Relaxed surfaces of TaIr5Zn2 (I4/mmm)

Miller indices refer to the conventional cell with roughly a = 4.0 Å, c = 14.4 Å. A slab's termination, or an adsorbate's site, needn't be the most stable one. Unless it was free, the lattice is the bulk crystal's, which may come from another functional.

A (001) slab (10 Ir, 2 Ta and 4 Zn atoms), relaxed in RPBE:
16
Lattice="5.6845 0 0 0 5.6845 0 0 0 22.2631" pbc="T T F"
Zn 0 0 7.558
Zn 2.842 0 7.707
Ir 1.375 1.475 9.28
Ir 4.309 1.475 9.28
Ir 1.375 4.21 9.28
Ir 4.309 4.21 9.28
Ta 0 0 11.113
Ir 2.842 0 11.063
Ir 0 2.842 11.2
Ta 2.842 2.842 11.15
Ir 1.467 1.367 12.983
Ir 4.218 1.367 12.983
Ir 1.467 4.317 12.983
Ir 4.218 4.317 12.983
Zn 0 2.842 14.556
Zn 2.842 2.842 14.706

A (001) slab with CO added as an adsorbate (1 C, 10 Ir, 1 O, 2 Ta and 4 Zn atoms), relaxed in RPBE with the first 10 atoms held:
18
Lattice="5.6845 0 0 0 5.6845 0 0 0 22.2631" pbc="T T F"
Zn 0 0 6.308
Zn 2.842 0 6.457
Ir 1.375 1.475 8.03
Ir 4.309 1.475 8.03
Ir 1.375 4.21 8.03
Ir 4.309 4.21 8.03
Ir 2.842 0 9.813
Ta 0 0 9.863
Ir 0 2.842 9.95
Ta 2.842 2.842 9.9
Ir 4.21 1.373 11.705
Ir 4.21 4.311 11.705
Ir 1.4 1.355 11.845
Ir 1.4 4.329 11.845
C 1.446 0 13.39
Zn 2.883 2.842 13.44
Zn 5.592 2.842 13.353
O 1.434 0.002 14.584

A (001) slab with CO added as an adsorbate (1 C, 10 Ir, 1 O, 2 Ta and 4 Zn atoms), relaxed in RPBE with the first 10 atoms held:
18
Lattice="5.6845 0 0 0 5.6845 0 0 0 22.2631" pbc="T T F"
Zn 0 0 6.308
Zn 2.842 0 6.457
Ir 1.375 1.475 8.03
Ir 4.309 1.475 8.03
Ir 1.375 4.21 8.03
Ir 4.309 4.21 8.03
Ir 2.842 0 9.813
Ta 0 0 9.863
Ir 0 2.842 9.95
Ta 2.842 2.842 9.9
Ir 1.456 1.376 11.78
Ir 4.228 1.376 11.781
Ir 1.456 4.308 11.78
Ir 4.228 4.308 11.781
C 2.844 0 12.878
Zn 0 2.842 13.383
Zn 2.842 2.842 13.483
O 2.841 0 14.122
